Relaxed structures from a DFT study of atomic Br adsorbed on fluorinated α-Al2O3(0001), with 15.3 bridging F per nm²

They can include metastable forms and reference structures, such as a clean host or a free molecule. Learned potentials proposed many of the starting structures, and made any amorphous part.

A slab (Al42BrF42O42, net moment 1 μB), relaxed in r2SCAN+rVV10 with the first 28 atoms held:
127
Lattice="12.5758 0 0 -6.2879 10.891 0 0 0 23" pbc="T T F"
F 10.91 0.639 5
F 1.387 1.123 5.001
F 3.873 1.349 5.001
F 6.419 2.195 5.001
F 9.472 2.679 5
F -0.618 2.905 5
F 1.928 3.751 5
F 4.981 4.235 5
F 7.466 4.461 5
F -2.563 5.307 5
F 0.489 5.791 5
F 2.975 6.017 5
F 5.521 6.863 5
F -4.002 7.347 5
F -1.516 7.573 5
F 1.03 8.419 5.001
F 4.082 8.903 5
F 6.568 9.129 5
F -3.462 9.975 5
F -0.409 10.459 5
F 2.077 10.684 5
Al 5.391 1.038 5.824
Al 0.899 2.593 5.824
Al 8.984 4.149 5.824
Al 4.492 5.705 5.824
Al 0.001 7.261 5.824
Al -4.49 8.817 5.824
Al 3.594 10.373 5.824
Al 2.696 0.519 6.153
Al 10.78 2.075 6.152
Al 6.289 3.631 6.153
Al 1.797 5.186 6.152
Al -2.694 6.742 6.152
Al 5.391 8.298 6.152
Al 0.899 9.854 6.152
O 4.28 0.076 7.066
O 6.778 0.556 7.066
O 9.605 0.924 7.066
O -0.212 1.632 7.066
O 2.287 2.112 7.066
O 5.114 2.48 7.066
O 7.873 3.188 7.066
O 10.371 3.668 7.066
O 0.622 4.036 7.065
O 3.381 4.744 7.066
O 5.88 5.224 7.066
O 8.707 5.592 7.066
O -1.11 6.3 7.065
O 1.389 6.779 7.065
O 4.215 7.147 7.066
O 6.975 7.856 7.065
O -3.103 8.336 7.065
O -0.276 8.703 7.065
O 2.484 9.412 7.065
O 4.982 9.892 7.066
O -4.768 10.259 7.066
Al 0.001 0 7.881
Al 8.085 1.556 7.881
Al 3.594 3.112 7.881
Al -0.897 4.668 7.88
Al 7.187 6.224 7.881
Al 2.695 7.78 7.88
Al -1.796 9.335 7.881
Al 5.39 1.038 8.426
Al 0.899 2.593 8.425
Al 8.983 4.149 8.426
Al 4.492 5.705 8.426
Al 0.001 7.261 8.424
Al -4.491 8.817 8.425
Al 3.595 10.373 8.425
O 8.362 0.113 9.241
O 11.189 0.482 9.242
O 1.112 0.961 9.242
O 3.87 1.669 9.242
O 6.697 2.038 9.242
O 9.197 2.517 9.242
O -0.621 3.224 9.242
O 2.206 3.594 9.241
O 4.706 4.073 9.242
O 7.464 4.78 9.242
O -2.285 5.15 9.242
O 0.215 5.628 9.24
O 2.972 6.336 9.242
O 5.8 6.706 9.242
O 8.299 7.185 9.241
O -1.52 7.892 9.24
O 1.308 8.262 9.239
O 3.808 8.741 9.242
O 6.565 9.448 9.242
O -3.184 9.818 9.241
O -0.684 10.296 9.242
Al 2.696 0.519 10.163
Al 10.78 2.074 10.164
Al 6.289 3.631 10.163
Al 1.797 5.185 10.161
Al -2.695 6.743 10.159
Al 5.391 8.298 10.164
Al 0.901 9.854 10.16
Al 0.001 0 10.477
Al 8.084 1.556 10.477
Al 3.594 3.113 10.477
Al -0.897 4.666 10.475
Al 7.188 6.223 10.477
Al 2.698 7.78 10.475
Al -1.797 9.336 10.476
F 7.055 0.398 11.309
F 9.599 1.242 11.31
F -0.485 1.469 11.31
F 2.565 1.957 11.31
F 5.108 2.799 11.311
F 7.599 3.024 11.311
F -1.927 3.513 11.31
F 0.617 4.356 11.31
F 3.107 4.583 11.309
F 6.159 5.069 11.31
F 8.704 5.91 11.309
F -1.378 6.14 11.306
F 1.661 6.628 11.308
F 4.211 7.465 11.31
F 6.703 7.692 11.31
F -2.822 8.18 11.31
F -0.28 9.014 11.307
F 2.209 9.247 11.31
F 5.26 9.736 11.31
F -4.772 10.578 11.31
F -2.281 10.804 11.31
Br -0.084 7.318 14.038

A slab (Al42BrF42O42, net moment 1 μB), relaxed in r2SCAN+rVV10 with the first 28 atoms held:
127
Lattice="12.5758 0 0 -6.2879 10.891 0 0 0 23" pbc="T T F"
F 10.91 0.639 5
F 1.387 1.123 5.001
F 3.873 1.349 5.001
F 6.419 2.195 5.001
F 9.472 2.679 5
F -0.618 2.905 5
F 1.928 3.751 5
F 4.981 4.235 5
F 7.466 4.461 5
F -2.563 5.307 5
F 0.489 5.791 5
F 2.975 6.017 5
F 5.521 6.863 5
F -4.002 7.347 5
F -1.516 7.573 5
F 1.03 8.419 5.001
F 4.082 8.903 5
F 6.568 9.129 5
F -3.462 9.975 5
F -0.409 10.459 5
F 2.077 10.684 5
Al 5.391 1.038 5.824
Al 0.899 2.593 5.824
Al 8.984 4.149 5.824
Al 4.492 5.705 5.824
Al 0.001 7.261 5.824
Al -4.49 8.817 5.824
Al 3.594 10.373 5.824
Al 2.696 0.519 6.153
Al 10.78 2.075 6.152
Al 6.289 3.631 6.152
Al 1.797 5.186 6.152
Al -2.694 6.742 6.152
Al 5.39 8.298 6.152
Al 0.899 9.854 6.153
O 4.28 0.076 7.066
O 6.778 0.556 7.066
O 9.605 0.924 7.066
O -0.212 1.632 7.066
O 2.287 2.112 7.066
O 5.113 2.48 7.066
O 7.873 3.188 7.066
O 10.371 3.668 7.066
O 0.622 4.036 7.066
O 3.382 4.744 7.066
O 5.88 5.224 7.066
O 8.707 5.592 7.065
O -1.11 6.3 7.066
O 1.389 6.779 7.066
O 4.215 7.147 7.066
O 6.975 7.856 7.066
O -3.103 8.336 7.066
O -0.276 8.703 7.066
O 2.483 9.412 7.066
O 4.982 9.892 7.066
O -4.768 10.259 7.066
Al 0.001 0 7.881
Al 8.085 1.556 7.881
Al 3.594 3.111 7.879
Al -0.897 4.668 7.881
Al 7.187 6.224 7.881
Al 2.696 7.78 7.881
Al -1.796 9.335 7.882
Al 5.39 1.037 8.425
Al 0.898 2.593 8.425
Al 8.985 4.149 8.425
Al 4.492 5.705 8.426
Al 0.001 7.261 8.426
Al -4.491 8.817 8.426
Al 3.594 10.373 8.426
O 8.362 0.113 9.241
O 11.189 0.483 9.242
O 1.113 0.961 9.242
O 3.87 1.669 9.241
O 6.697 2.039 9.241
O 9.197 2.518 9.242
O -0.621 3.225 9.242
O 2.205 3.595 9.241
O 4.706 4.072 9.243
O 7.464 4.781 9.241
O -2.285 5.151 9.241
O 0.214 5.629 9.242
O 2.972 6.336 9.242
O 5.799 6.706 9.242
O 8.298 7.185 9.242
O -1.52 7.892 9.242
O 1.308 8.262 9.241
O 3.808 8.74 9.242
O 6.565 9.448 9.242
O -3.184 9.818 9.242
O -0.684 10.296 9.241
Al 2.695 0.518 10.163
Al 10.78 2.075 10.164
Al 6.292 3.632 10.157
Al 1.797 5.188 10.163
Al -2.694 6.742 10.163
Al 5.39 8.298 10.163
Al 0.899 9.854 10.162
Al 0.001 0 10.477
Al 8.087 1.556 10.476
Al 3.589 3.113 10.473
Al -0.898 4.668 10.477
Al 7.187 6.224 10.477
Al 2.696 7.78 10.477
Al -1.795 9.335 10.477
F 7.053 0.402 11.307
F 9.6 1.242 11.31
F -0.485 1.469 11.31
F 2.566 1.957 11.311
F 5.107 2.793 11.309
F 7.595 3.023 11.311
F -1.927 3.513 11.31
F 0.617 4.355 11.31
F 3.109 4.58 11.31
F 6.157 5.066 11.308
F 8.701 5.909 11.31
F -1.383 6.137 11.31
F 1.667 6.625 11.31
F 4.21 7.466 11.31
F 6.701 7.692 11.311
F -2.825 8.181 11.31
F -0.281 9.022 11.31
F 2.21 9.249 11.309
F 5.26 9.736 11.31
F -4.772 10.577 11.31
F -2.28 10.806 11.308
Br 5.384 1.641 14.054

A slab (Al42BrF42O42, net moment 1 μB), relaxed in r2SCAN+rVV10 with the first 28 atoms held:
127
Lattice="12.5758 0 0 -6.2879 10.891 0 0 0 23" pbc="T T F"
F 10.91 0.639 5
F 1.387 1.123 5.001
F 3.873 1.349 5.001
F 6.419 2.195 5.001
F 9.472 2.679 5
F -0.618 2.905 5
F 1.928 3.751 5
F 4.981 4.235 5
F 7.466 4.461 5
F -2.563 5.307 5
F 0.489 5.791 5
F 2.975 6.017 5
F 5.521 6.863 5
F -4.002 7.347 5
F -1.516 7.573 5
F 1.03 8.419 5.001
F 4.082 8.903 5
F 6.568 9.129 5
F -3.462 9.975 5
F -0.409 10.459 5
F 2.077 10.684 5
Al 5.391 1.038 5.824
Al 0.899 2.593 5.824
Al 8.984 4.149 5.824
Al 4.492 5.705 5.824
Al 0.001 7.261 5.824
Al -4.49 8.817 5.824
Al 3.594 10.373 5.824
Al 2.696 0.519 6.153
Al 10.78 2.075 6.152
Al 6.289 3.631 6.153
Al 1.797 5.186 6.152
Al -2.694 6.742 6.152
Al 5.391 8.298 6.152
Al 0.899 9.854 6.152
O 4.28 0.076 7.066
O 6.778 0.556 7.066
O 9.605 0.924 7.066
O -0.212 1.632 7.066
O 2.287 2.112 7.066
O 5.113 2.48 7.066
O 7.873 3.188 7.066
O 10.371 3.668 7.066
O 0.622 4.036 7.066
O 3.381 4.744 7.066
O 5.88 5.224 7.066
O 8.707 5.592 7.066
O -1.11 6.3 7.066
O 1.389 6.779 7.065
O 4.215 7.148 7.066
O 6.975 7.856 7.066
O -3.103 8.336 7.065
O -0.276 8.704 7.066
O 2.483 9.412 7.066
O 4.982 9.892 7.066
O -4.768 10.259 7.066
Al 0.001 0 7.881
Al 8.085 1.556 7.881
Al 3.594 3.112 7.881
Al -0.897 4.668 7.881
Al 7.187 6.224 7.881
Al 2.696 7.78 7.88
Al -1.796 9.335 7.88
Al 5.39 1.038 8.426
Al 0.899 2.593 8.426
Al 8.983 4.149 8.426
Al 4.492 5.705 8.426
Al 0.001 7.261 8.425
Al -4.491 8.817 8.425
Al 3.595 10.373 8.425
O 8.362 0.113 9.241
O 11.189 0.483 9.242
O 1.113 0.961 9.242
O 3.87 1.669 9.242
O 6.697 2.038 9.242
O 9.197 2.517 9.242
O -0.621 3.224 9.242
O 2.206 3.594 9.241
O 4.706 4.073 9.242
O 7.463 4.78 9.242
O -2.285 5.15 9.242
O 0.214 5.629 9.241
O 2.972 6.336 9.242
O 5.799 6.706 9.242
O 8.299 7.185 9.241
O -1.52 7.892 9.241
O 1.308 8.262 9.24
O 3.808 8.741 9.242
O 6.565 9.448 9.242
O -3.184 9.818 9.242
O -0.684 10.296 9.243
Al 2.696 0.52 10.164
Al 10.78 2.075 10.163
Al 6.289 3.631 10.163
Al 1.797 5.186 10.161
Al -2.695 6.743 10.161
Al 5.391 8.298 10.164
Al 0.901 9.854 10.16
Al 0.001 0 10.477
Al 8.085 1.556 10.477
Al 3.594 3.113 10.477
Al -0.897 4.667 10.476
Al 7.188 6.223 10.477
Al 2.697 7.78 10.475
Al -1.798 9.336 10.475
F 7.055 0.399 11.309
F 9.6 1.242 11.31
F -0.485 1.469 11.31
F 2.565 1.958 11.311
F 5.108 2.799 11.311
F 7.599 3.024 11.311
F -1.927 3.513 11.31
F 0.617 4.356 11.31
F 3.107 4.583 11.309
F 6.159 5.069 11.311
F 8.703 5.91 11.309
F -1.38 6.139 11.307
F 1.662 6.628 11.307
F 4.21 7.465 11.31
F 6.702 7.692 11.31
F -2.824 8.18 11.31
F -0.281 9.015 11.307
F 2.208 9.247 11.311
F 5.26 9.736 11.31
F -4.772 10.578 11.31
F -2.281 10.804 11.31
Br 0.036 7.419 14.053

A slab (Al42BrF42O42, net moment 1 μB), relaxed in r2SCAN+rVV10 with the first 28 atoms held:
127
Lattice="12.5758 0 0 -6.2879 10.891 0 0 0 23" pbc="T T F"
F 10.91 0.639 5
F 1.387 1.123 5.001
F 3.873 1.349 5.001
F 6.419 2.195 5.001
F 9.472 2.679 5
F -0.618 2.905 5
F 1.928 3.751 5
F 4.981 4.235 5
F 7.466 4.461 5
F -2.563 5.307 5
F 0.489 5.791 5
F 2.975 6.017 5
F 5.521 6.863 5
F -4.002 7.347 5
F -1.516 7.573 5
F 1.03 8.419 5.001
F 4.082 8.903 5
F 6.568 9.129 5
F -3.462 9.975 5
F -0.409 10.459 5
F 2.077 10.684 5
Al 5.391 1.038 5.824
Al 0.899 2.593 5.824
Al 8.984 4.149 5.824
Al 4.492 5.705 5.824
Al 0.001 7.261 5.824
Al -4.49 8.817 5.824
Al 3.594 10.373 5.824
Al 2.696 0.519 6.153
Al 10.78 2.075 6.152
Al 6.289 3.631 6.153
Al 1.797 5.186 6.152
Al -2.694 6.742 6.152
Al 5.391 8.298 6.152
Al 0.899 9.854 6.152
O 4.28 0.076 7.066
O 6.778 0.556 7.066
O 9.605 0.924 7.066
O -0.212 1.632 7.066
O 2.287 2.112 7.066
O 5.113 2.48 7.066
O 7.873 3.188 7.066
O 10.372 3.668 7.066
O 0.622 4.036 7.065
O 3.381 4.744 7.066
O 5.88 5.224 7.066
O 8.707 5.592 7.065
O -1.109 6.3 7.066
O 1.389 6.779 7.065
O 4.215 7.147 7.066
O 6.975 7.856 7.065
O -3.103 8.336 7.066
O -0.276 8.704 7.066
O 2.483 9.412 7.066
O 4.982 9.892 7.066
O -4.767 10.259 7.066
Al 0.001 0 7.881
Al 8.085 1.556 7.882
Al 3.594 3.112 7.881
Al -0.898 4.668 7.881
Al 7.187 6.224 7.881
Al 2.695 7.78 7.879
Al -1.796 9.335 7.882
Al 5.39 1.038 8.426
Al 0.899 2.592 8.425
Al 8.983 4.149 8.426
Al 4.493 5.705 8.426
Al 0.001 7.261 8.425
Al -4.49 8.817 8.426
Al 3.594 10.374 8.425
O 8.362 0.113 9.242
O 11.189 0.483 9.242
O 1.113 0.961 9.242
O 3.87 1.669 9.242
O 6.697 2.039 9.242
O 9.197 2.517 9.242
O -0.62 3.225 9.242
O 2.205 3.594 9.241
O 4.705 4.073 9.242
O 7.463 4.78 9.241
O -2.285 5.15 9.241
O 0.215 5.629 9.241
O 2.971 6.337 9.243
O 5.799 6.706 9.242
O 8.299 7.185 9.241
O -1.519 7.892 9.241
O 1.308 8.262 9.241
O 3.809 8.741 9.241
O 6.566 9.448 9.242
O -3.184 9.818 9.242
O -0.684 10.296 9.242
Al 2.696 0.519 10.163
Al 10.78 2.075 10.164
Al 6.289 3.631 10.163
Al 1.797 5.184 10.157
Al -2.694 6.743 10.162
Al 5.392 8.298 10.163
Al 0.899 9.855 10.163
Al 0.001 0.001 10.477
Al 8.085 1.556 10.477
Al 3.594 3.112 10.477
Al -0.898 4.668 10.476
Al 7.188 6.223 10.477
Al 2.7 7.784 10.472
Al -1.796 9.335 10.478
F 7.056 0.401 11.31
F 9.6 1.242 11.311
F -0.485 1.469 11.31
F 2.564 1.958 11.31
F 5.108 2.799 11.311
F 7.599 3.025 11.31
F -1.926 3.513 11.311
F 0.617 4.361 11.312
F 3.106 4.583 11.308
F 6.158 5.069 11.31
F 8.703 5.909 11.309
F -1.381 6.139 11.306
F 1.663 6.629 11.308
F 4.21 7.466 11.31
F 6.702 7.692 11.31
F -2.825 8.18 11.31
F -0.279 9.019 11.309
F 2.21 9.248 11.31
F 5.26 9.736 11.31
F -4.772 10.578 11.31
F -2.281 10.805 11.31
Br 0.562 6.937 14.057

A slab (Al42BrF42O42, net moment 1 μB), relaxed in r2SCAN+rVV10 with the first 28 atoms held:
127
Lattice="12.5758 0 0 -6.2879 10.891 0 0 0 23" pbc="T T F"
F 10.91 0.639 5
F 1.387 1.123 5.001
F 3.873 1.349 5.001
F 6.419 2.195 5.001
F 9.472 2.679 5
F -0.618 2.905 5
F 1.928 3.751 5
F 4.981 4.235 5
F 7.466 4.461 5
F -2.563 5.307 5
F 0.489 5.791 5
F 2.975 6.017 5
F 5.521 6.863 5
F -4.002 7.347 5
F -1.516 7.573 5
F 1.03 8.419 5.001
F 4.082 8.903 5
F 6.568 9.129 5
F -3.462 9.975 5
F -0.409 10.459 5
F 2.077 10.684 5
Al 5.391 1.038 5.824
Al 0.899 2.593 5.824
Al 8.984 4.149 5.824
Al 4.492 5.705 5.824
Al 0.001 7.261 5.824
Al -4.49 8.817 5.824
Al 3.594 10.373 5.824
Al 2.696 0.519 6.153
Al 10.78 2.075 6.152
Al 6.289 3.631 6.153
Al 1.797 5.186 6.152
Al -2.694 6.742 6.152
Al 5.39 8.298 6.152
Al 0.899 9.854 6.153
O 4.28 0.076 7.066
O 6.778 0.556 7.066
O 9.605 0.924 7.066
O -0.212 1.632 7.066
O 2.287 2.112 7.066
O 5.114 2.48 7.066
O 7.873 3.188 7.066
O 10.371 3.668 7.066
O 0.622 4.036 7.066
O 3.381 4.744 7.066
O 5.88 5.224 7.066
O 8.706 5.591 7.065
O -1.11 6.3 7.066
O 1.389 6.78 7.066
O 4.215 7.148 7.066
O 6.975 7.856 7.065
O -3.103 8.336 7.065
O -0.276 8.703 7.066
O 2.483 9.412 7.066
O 4.982 9.892 7.065
O -4.767 10.259 7.066
Al 0.001 0 7.88
Al 8.085 1.556 7.881
Al 3.594 3.112 7.881
Al -0.897 4.668 7.881
Al 7.187 6.224 7.88
Al 2.696 7.779 7.881
Al -1.796 9.335 7.881
Al 5.391 1.038 8.425
Al 0.899 2.594 8.426
Al 8.983 4.149 8.426
Al 4.492 5.705 8.426
Al 0.001 7.261 8.426
Al -4.491 8.817 8.425
Al 3.593 10.373 8.425
O 8.362 0.113 9.242
O 11.188 0.483 9.242
O 1.113 0.961 9.242
O 3.871 1.669 9.241
O 6.697 2.039 9.242
O 9.197 2.517 9.242
O -0.621 3.225 9.242
O 2.206 3.594 9.242
O 4.705 4.073 9.242
O 7.463 4.78 9.242
O -2.286 5.15 9.241
O 0.214 5.629 9.242
O 2.972 6.336 9.242
O 5.799 6.706 9.242
O 8.299 7.184 9.241
O -1.52 7.892 9.242
O 1.308 8.262 9.242
O 3.807 8.741 9.241
O 6.565 9.448 9.24
O -3.184 9.818 9.241
O -0.684 10.297 9.242
Al 2.697 0.519 10.16
Al 10.78 2.076 10.163
Al 6.288 3.63 10.163
Al 1.797 5.186 10.163
Al -2.694 6.742 10.161
Al 5.39 8.299 10.161
Al 0.9 9.854 10.164
Al -0.002 0.001 10.475
Al 8.085 1.556 10.477
Al 3.593 3.111 10.477
Al -0.898 4.669 10.477
Al 7.187 6.222 10.476
Al 2.696 7.779 10.477
Al -1.794 9.336 10.476
F 7.056 0.401 11.31
F 9.6 1.243 11.31
F -0.484 1.469 11.31
F 2.564 1.955 11.309
F 5.108 2.798 11.31
F 7.599 3.025 11.31
F -1.927 3.514 11.31
F 0.617 4.355 11.311
F 3.108 4.58 11.311
F 6.158 5.069 11.31
F 8.702 5.911 11.31
F -1.384 6.138 11.309
F 1.667 6.625 11.311
F 4.212 7.466 11.309
F 6.705 7.695 11.307
F -2.829 8.183 11.307
F -0.281 9.021 11.31
F 2.211 9.248 11.31
F 5.261 9.736 11.311
F -4.773 10.571 11.307
F -2.284 10.802 11.311
Br -4.526 8.984 14.056
